Relaxed surfaces of Y6SiGe4Te (Pmmn)

Miller indices refer to the conventional cell with roughly a = 4.3 Å, b = 4.0 Å, c = 34.0 Å. A slab's termination, or an adsorbate's site, needn't be the most stable one. Unless it was free, the lattice is the bulk crystal's, which may come from another functional.

A (001) slab (8 Ge, 2 Si, 2 Te and 12 Y atoms), relaxed in r2SCAN:
24
Lattice="3.998 0 0 0 4.3063 0 0 0 46.3181" pbc="T T F"
Te 1 1.077 7.516
Y 2.999 3.23 8.219
Ge 2.999 3.23 10.928
Y 1 1.077 11.025
Y 2.999 3.23 13.744
Ge 1 1.077 14.24
Ge 2.999 1.077 16.081
Y 1 3.23 16.661
Y 2.999 1.077 19.043
Ge 1 3.23 19.652
Si 2.999 3.23 21.359
Y 1 1.077 21.998
Y 2.999 3.23 24.32
Si 1 1.077 24.959
Ge 2.999 1.077 26.666
Y 1 3.23 27.275
Y 2.999 1.077 29.657
Ge 1 3.23 30.237
Ge 2.999 3.23 32.079
Y 1 1.077 32.575
Y 2.999 3.23 35.293
Ge 1 1.077 35.39
Y 1 1.077 38.099
Te 2.999 3.23 38.802

A (112) slab (32 Ge, 8 Si, 8 Te and 48 Y atoms), relaxed in r2SCAN:
96
Lattice="5.8761 0 0 -0.4356 34.3737 0 0 0 26.6962" pbc="T T F"
Ge 5.309 10.392 7.889
Y 2.327 10.989 7.97
Ge 2.332 13.763 8.229
Ge 0.865 4.904 8.327
Te 5.329 16.894 8.415
Y 3.784 5.553 8.539
Y 5.259 13.58 8.506
Y 2.391 16.477 8.701
Te 2.39 19.91 8.814
Si 2.021 33.836 8.775
Y 0.804 7.883 8.949
Ge 3.764 8.559 8.875
Y 5.348 0.118 8.967
Ge 3.676 28.363 9.107
Y 5.326 20.273 9.214
Si 5.269 3.13 9.334
Y 0.701 28.986 9.325
Y 2.323 2.403 9.387
Ge 5.278 23.024 9.493
Ge 0.558 32.003 9.654
Y 2.347 23.034 9.803
Y 3.495 31.327 9.755
Y 5.165 25.805 10.106
Ge 2.202 26.479 10.073
Ge 2.428 10.037 10.785
Y 5.347 10.578 10.863
Ge 3.953 4.478 11.234
Y 2.42 13.238 11.226
Y 1.007 5.106 11.304
Ge 5.366 13.368 11.319
Y 5.388 16.121 11.537
Si 5.094 33.363 11.621
Y 3.963 7.431 11.734
Te 2.452 16.505 11.69
Y 2.154 34.018 11.709
Ge 1.033 8.006 11.852
Y 2.451 19.772 12.031
Ge 0.849 27.9 12.021
Y 5.534 1.922 12.138
Te 5.391 19.346 12.06
Y 3.77 28.488 12.091
Si 2.599 2.549 12.274
Y 5.373 22.622 12.505
Y 0.81 30.833 12.523
Ge 2.438 22.497 12.556
Ge 3.749 31.43 12.659
Y 2.423 25.32 12.949
Ge 5.36 25.785 13.031
Ge 5.521 9.587 13.665
Y 2.582 10.052 13.747
Ge 1.256 3.943 14.037
Ge 2.567 12.875 14.141
Y 4.195 4.54 14.173
Y 5.508 12.751 14.191
Si 2.406 32.823 14.423
Y 1.235 6.885 14.605
Te 5.49 16.026 14.637
Y 5.347 33.451 14.559
Ge 4.156 7.473 14.675
Y 2.554 15.6 14.665
Ge 3.972 27.366 14.844
Y 2.851 1.355 14.987
Te 2.553 18.868 15.007
Y 1.042 27.941 14.962
Si 5.787 2.009 15.075
Y 5.493 19.251 15.159
Ge 5.515 22.005 15.377
Y 3.998 30.266 15.392
Y 2.585 22.134 15.47
Ge 1.052 30.895 15.463
Y 5.534 24.794 15.834
Ge 2.577 25.335 15.911
Ge 2.803 8.893 16.623
Y 5.716 9.567 16.59
Y 1.51 4.046 16.942
Y 2.658 12.339 16.893
Ge 4.447 3.37 17.042
Ge 5.603 12.349 17.204
Y 2.682 32.969 17.309
Y 4.304 6.387 17.372
Si -0.264 32.243 17.362
Y 5.554 15.1 17.482
Ge 1.329 7.009 17.589
Y 0.092 0.881 17.729
Y 4.201 27.489 17.747
Ge 1.241 26.814 17.822
Si 2.984 1.536 17.922
Te 2.615 15.463 17.882
Y 2.614 18.895 17.995
Y -0.254 21.793 18.191
Y 1.221 29.82 18.157
Te 5.552 18.479 18.282
Ge 4.14 30.468 18.369
Ge 2.673 21.609 18.468
Y 2.678 24.384 18.726
Ge -0.304 24.981 18.807

A (113) slab (32 Ge, 8 Si, 8 Te and 48 Y atoms), relaxed in r2SCAN with the first 44 atoms held:
96
Lattice="5.8761 0 0 2.2846 34.9925 0 0 0 25.9275" pbc="T T F"
Ge 5.549 9.732 10.949
Ge 1.251 4.128 11.008
Y 2.611 10.218 11.075
Si 5.114 33.62 11.094
Y 4.189 4.717 11.161
Ge 6.692 28.145 11.187
Ge 2.394 22.785 11.309
Y 5.332 22.881 11.334
Y 3.754 28.705 11.332
Y 8.052 34.235 11.254
Y 2.829 1.494 11.838
Y 1.251 7.024 11.759
Y 5.549 12.848 11.757
Ge 2.611 12.943 11.782
Ge 4.189 7.584 11.905
Y 6.692 31.011 11.931
Si 5.767 2.108 11.997
Y 2.394 25.511 12.017
Ge 5.332 25.997 12.143
Ge 3.754 31.6 12.083
Y 2.611 15.595 12.47
Te 5.549 16.116 12.606
Te 2.611 18.877 13.322
Y 5.549 19.397 13.457
Ge 4.407 3.392 13.844
Ge 2.829 8.996 13.785
Y 5.767 9.482 13.911
Si 2.394 32.884 13.93
Y 1.469 3.981 13.997
Ge 3.971 27.409 14.023
Ge 5.549 22.049 14.145
Y 5.332 33.499 14.09
Y 2.611 22.145 14.17
Y 6.909 27.969 14.168
Y 4.407 6.288 14.595
Y 2.829 12.112 14.593
Ge 5.767 12.207 14.618
Y 0.109 0.758 14.674
Ge 1.469 6.848 14.741
Si 3.047 1.372 14.833
Y 3.971 30.275 14.767
Y 5.549 24.775 14.853
Ge 6.909 30.864 14.919
Ge 2.611 25.261 14.979
Te 2.378 20.73 7.295
Y 5.313 21.086 7.723
Ge 2.567 10.268 8.106
Ge 4.024 4.723 8.18
Y 5.463 10.868 8.249
Ge 3.642 28.827 8.334
Si 7.893 34.253 8.314
Y 1.064 5.371 8.42
Ge 5.252 23.661 8.386
Y 4.909 34.901 8.536
Y 2.313 23.653 8.644
Y 6.556 29.429 8.583
Ge 5.451 13.614 8.798
Y 3.951 7.675 8.994
Ge 1.033 8.35 8.956
Y 2.506 13.445 9.038
Y 5.485 2.156 9.098
Si 2.558 2.884 9.083
Ge 6.43 32.377 9.116
Y 5.139 26.297 9.21
Ge 2.185 26.875 9.181
Y 3.486 31.703 9.17
Te 2.545 16.72 9.443
Y 5.484 16.228 9.621
Te 5.41 19.588 10.331
Y 2.466 20.109 10.43
Y 5.694 14.883 15.498
Te 2.751 15.405 15.597
Y 2.677 18.765 16.307
Te 5.616 18.273 16.485
Ge 5.976 8.118 16.746
Y 3.021 8.696 16.717
Ge 1.73 2.615 16.812
Y 4.674 3.29 16.757
Si 5.603 32.108 16.845
Y 2.675 32.837 16.829
Y 5.655 21.547 16.89
Y 4.21 27.318 16.934
Ge 7.127 26.642 16.971
Ge 2.71 21.379 17.13
Y 1.604 5.564 17.344
Y 5.848 11.339 17.284
Y 3.252 0.091 17.392
Ge 2.909 11.332 17.542
Y 7.097 29.622 17.508
Si 0.268 0.74 17.613
Ge 4.519 6.166 17.594
Y 2.697 24.125 17.678
Ge 4.136 30.269 17.747
Ge 5.594 24.724 17.821
Y 2.847 13.907 18.204
Te 5.782 14.262 18.632

A (111) slab (32 Ge, 8 Si, 8 Te and 48 Y atoms), relaxed in r2SCAN with the first 36 atoms held:
96
Lattice="5.8761 0 0 2.7202 33.997 0 0 0 27.3655" pbc="T T F"
Si 5.549 32.332 11.572
Y 8.487 32.965 11.626
Y 2.829 1.285 11.827
Si 5.767 1.917 11.881
Ge 2.829 9.007 12.495
Y 5.767 9.507 12.538
Ge 7.127 26.949 12.576
Y 4.189 27.525 12.626
Y 2.829 12.214 12.772
Ge 5.767 12.312 12.781
Y 7.127 29.899 12.832
Ge 4.189 30.506 12.884
Y 5.767 15.042 13.017
Te 2.829 15.578 13.063
Te 5.767 18.419 13.309
Y 2.829 18.955 13.355
Ge 4.407 3.491 13.488
Y 1.469 4.098 13.541
Ge 2.829 21.685 13.591
Y 5.767 21.783 13.6
Y 4.407 6.472 13.746
Ge 1.469 7.048 13.796
Y 2.829 24.49 13.834
Ge 5.767 24.99 13.877
Si 2.829 32.08 14.491
Y 5.767 32.712 14.545
Y 0.109 1.032 14.746
Si 3.047 1.665 14.801
Ge 5.985 8.754 15.414
Y 3.047 9.254 15.457
Ge 4.407 26.696 15.495
Y 7.345 27.273 15.545
Y 5.985 11.962 15.691
Ge 3.047 12.06 15.7
Y 4.407 29.647 15.751
Ge 7.345 30.253 15.803
Ge 4.02 3.889 7.738
Y 1.044 4.577 7.884
Ge 1.14 7.554 8.02
Y 4.03 6.875 8.075
Si 8.327 32.485 8.726
Y 5.343 33.165 8.839
Si 2.548 2.203 8.909
Y 5.474 1.477 9.025
Ge 5.546 9.148 9.428
Y 2.627 9.764 9.641
Ge 2.733 12.589 9.733
Ge 4.084 27.108 9.661
Te 5.715 15.748 9.827
Y 6.988 27.747 9.797
Ge 6.866 30.765 9.823
Y 5.675 12.487 9.995
Y 3.923 30.106 9.994
Y 2.776 15.325 10.094
Te 2.777 18.784 10.094
Y 5.714 19.152 10.424
Ge 5.669 21.905 10.54
Ge 1.225 3.711 10.644
Y 4.149 4.357 10.682
Y 2.734 21.973 10.813
Ge 2.616 25.329 10.815
Y 1.228 6.691 10.875
Ge 4.189 7.304 10.942
Y 5.572 24.702 10.934
Y 2.97 14.817 16.081
Te 5.905 15.285 16.07
Te 2.952 18.16 16.319
Y 4.684 3.85 16.388
Y 5.892 18.602 16.412
Ge 1.743 3.21 16.547
Ge 5.921 21.369 16.474
Y 2.991 21.511 16.543
Y 1.708 6.239 16.606
Y 5.953 24.203 16.725
Ge 3.001 24.756 16.75
Ge 4.631 6.844 16.852
Y 3.107 32.504 17.36
Y 3.255 0.812 17.542
Si 6.036 31.792 17.5
Si 0.271 1.496 17.644
Ge 3.09 8.369 18.288
Y 6.063 8.995 18.351
Y 4.623 27.072 18.378
Y 3.127 11.645 18.468
Ge 7.538 26.408 18.524
Y 7.523 29.445 18.558
Ge 4.566 30.124 18.691
Ge 6.056 11.764 18.76
Y 5.98 14.514 18.949
Te 3.039 14.894 19.296
Y 3.023 18.469 19.287
Y 6.027 21.367 19.286
Te 5.96 18.026 19.573
Ge 3.079 21.215 19.57
Y 3.093 24.023 19.607
Ge 5.991 24.648 19.658

A (111) slab (32 Ge, 8 Si, 8 Te and 48 Y atoms), relaxed in r2SCAN with the first 38 atoms held:
96
Lattice="5.8761 0 0 2.7202 33.997 0 0 0 26.363" pbc="T T F"
Ge 2.829 9.007 11.492
Y 5.767 9.507 11.535
Ge 7.127 26.949 11.574
Y 4.189 27.525 11.624
Y 2.829 12.214 11.77
Ge 5.767 12.312 11.778
Y 7.127 29.899 11.829
Ge 4.189 30.506 11.881
Y 5.767 15.042 12.014
Te 2.829 15.578 12.061
Te 5.767 18.419 12.306
Y 2.829 18.955 12.353
Ge 4.407 3.491 12.486
Y 1.469 4.098 12.538
Ge 2.829 21.685 12.589
Y 5.767 21.783 12.597
Y 4.407 6.472 12.743
Ge 1.469 7.048 12.793
Y 2.829 24.49 12.832
Ge 5.767 24.99 12.875
Si 2.829 32.08 13.488
Y 5.767 32.712 13.543
Y 0.109 1.032 13.743
Si 3.047 1.665 13.798
Ge 5.985 8.754 14.411
Y 3.047 9.254 14.454
Ge 4.407 26.696 14.493
Y 7.345 27.273 14.543
Y 5.985 11.962 14.689
Ge 3.047 12.06 14.697
Y 4.407 29.647 14.748
Ge 7.345 30.253 14.801
Y 3.047 14.789 14.933
Te 5.985 15.325 14.98
Te 3.047 18.167 15.225
Y 5.985 18.703 15.272
Ge 1.687 3.239 15.405
Y 4.625 3.845 15.457
Si 8.317 32.521 7.795
Y 5.323 33.204 7.918
Y 5.535 1.464 8.11
Si 2.653 2.169 8.114
Ge 5.718 9.119 8.597
Y 2.743 9.756 8.646
Ge 2.738 12.558 8.731
Ge 4.08 27.113 8.658
Te 5.719 15.714 8.818
Y 6.984 27.75 8.799
Ge 6.852 30.776 8.852
Y 5.668 12.403 8.991
Y 3.905 30.106 9.004
Y 2.781 15.301 9.091
Te 2.776 18.771 9.085
Y 5.713 19.141 9.418
Ge 1.176 3.704 9.452
Ge 5.67 21.898 9.534
Y 4.107 4.327 9.7
Ge 4.176 7.365 9.744
Y 2.734 21.964 9.81
Ge 2.616 25.329 9.813
Y 1.223 6.727 9.886
Y 5.571 24.698 9.932
Si 5.511 32.301 10.652
Y 8.431 32.97 10.698
Y 2.772 1.249 10.899
Si 5.723 1.925 10.961
Ge 5.95 21.427 15.457
Y 3.021 21.537 15.524
Y 1.701 6.206 15.622
Ge 4.618 6.803 15.651
Y 5.965 24.231 15.725
Ge 3.011 24.762 15.748
Y 3.123 32.467 16.37
Si 6.046 31.77 16.495
Y 3.34 0.792 16.577
Si 0.386 1.471 16.805
Y 6.179 9.031 17.351
Y 4.631 27.065 17.379
Ge 3.258 8.389 17.462
Y 3.134 11.774 17.474
Ge 7.549 26.407 17.531
Y 7.532 29.425 17.562
Ge 6.075 11.833 17.748
Ge 4.574 30.104 17.689
Y 6.034 14.592 17.866
Te 3.095 14.969 18.2
Y 3.083 18.463 18.193
Ge 4.787 2.92 18.272
Y 1.886 3.638 18.253
Y 6.063 21.36 18.262
Y 4.77 5.935 18.417
Te 6.021 18.043 18.465
Ge 3.116 21.208 18.539
Ge 1.786 6.593 18.589
Y 3.111 24.016 18.603
Ge 6.009 24.644 18.661

A (111) slab (32 Ge, 8 Si, 8 Te and 48 Y atoms), relaxed in r2SCAN:
96
Lattice="5.8761 0 0 2.7202 33.997 0 0 0 26.7304" pbc="T T F"
Te 2.869 19.067 7.123
Y 5.804 19.487 7.514
Ge 5.749 22.15 7.721
Ge 1.292 3.706 8.021
Y 2.801 22.192 8.015
Y 5.736 24.876 8.096
Y 4.191 4.39 8.172
Ge 2.84 25.421 8.191
Ge 4.289 7.343 8.318
Y 1.306 6.667 8.376
Si 5.609 32.348 8.883
Y 8.499 33.024 9.014
Si 5.694 2.028 9.174
Y 2.747 1.313 9.272
Ge 7.172 26.944 9.612
Ge 2.816 8.917 9.73
Y 5.774 9.514 9.929
Y 4.202 27.548 9.852
Ge 4.142 30.605 9.917
Ge 5.878 12.316 10.015
Te 2.978 15.438 10.066
Y 7.083 29.96 10.06
Y 2.948 12.228 10.306
Te 5.875 18.378 10.326
Y 2.932 18.856 10.295
Y 5.917 15.023 10.396
Y 5.831 21.796 10.727
Ge 2.905 21.604 10.776
Ge 4.366 3.505 10.943
Y 1.412 4.144 10.981
Y 2.884 24.449 11.01
Ge 5.834 25.011 11.065
Y 4.37 6.466 11.186
Ge 1.455 7.069 11.26
Si 2.814 32.1 11.748
Y 5.747 32.762 11.796
Y 5.958 1.057 12.057
Si 3.019 1.693 12.142
Ge 4.442 26.699 12.614
Y 7.38 27.28 12.646
Ge 5.975 8.809 12.772
Y 3.037 9.282 12.82
Y 4.427 29.662 12.855
Ge 7.359 30.257 12.941
Y 5.982 12 13.032
Ge 3.047 12.118 13.114
Y 3.048 14.89 13.246
Te 3.044 18.18 13.344
Te 5.988 15.312 13.386
Y 5.984 18.602 13.484
Ge 5.985 21.374 13.617
Y 3.05 21.492 13.698
Ge 1.672 3.235 13.79
Y 4.605 3.83 13.876
Y 5.995 24.21 13.91
Ge 3.057 24.683 13.958
Y 1.652 6.211 14.084
Ge 4.589 6.793 14.116
Si 6.013 31.799 14.588
Y 3.074 32.435 14.673
Y 3.284 0.73 14.935
Si 0.341 1.392 14.982
Ge 7.577 26.423 15.47
Y 4.661 27.026 15.545
Ge 3.198 8.481 15.666
Y 6.148 9.043 15.72
Y 7.62 29.348 15.749
Ge 4.666 29.987 15.787
Y 3.201 11.696 16.004
Ge 6.127 11.888 15.954
Y 3.114 18.469 16.335
Y 6.1 14.636 16.436
Te 3.157 15.114 16.404
Y 6.084 21.264 16.424
Y 1.949 3.532 16.67
Te 6.054 18.054 16.664
Ge 3.154 21.176 16.715
Ge 4.89 2.887 16.813
Y 3.258 23.978 16.802
Y 4.829 5.944 16.878
Ge 6.216 24.575 17.001
Ge 1.86 6.548 17.118
Y 6.285 32.179 17.458
Si 3.338 31.464 17.556
Y 0.533 0.468 17.717
Si 3.423 1.144 17.847
Ge 4.743 26.149 18.412
Y 7.726 26.825 18.354
Ge 6.192 8.071 18.54
Y 3.296 8.616 18.634
Y 4.841 29.102 18.558
Y 6.231 11.3 18.715
Ge 7.74 29.786 18.71
Ge 3.282 11.342 19.01
Y 3.228 14.005 19.216
Te 6.163 14.425 19.607
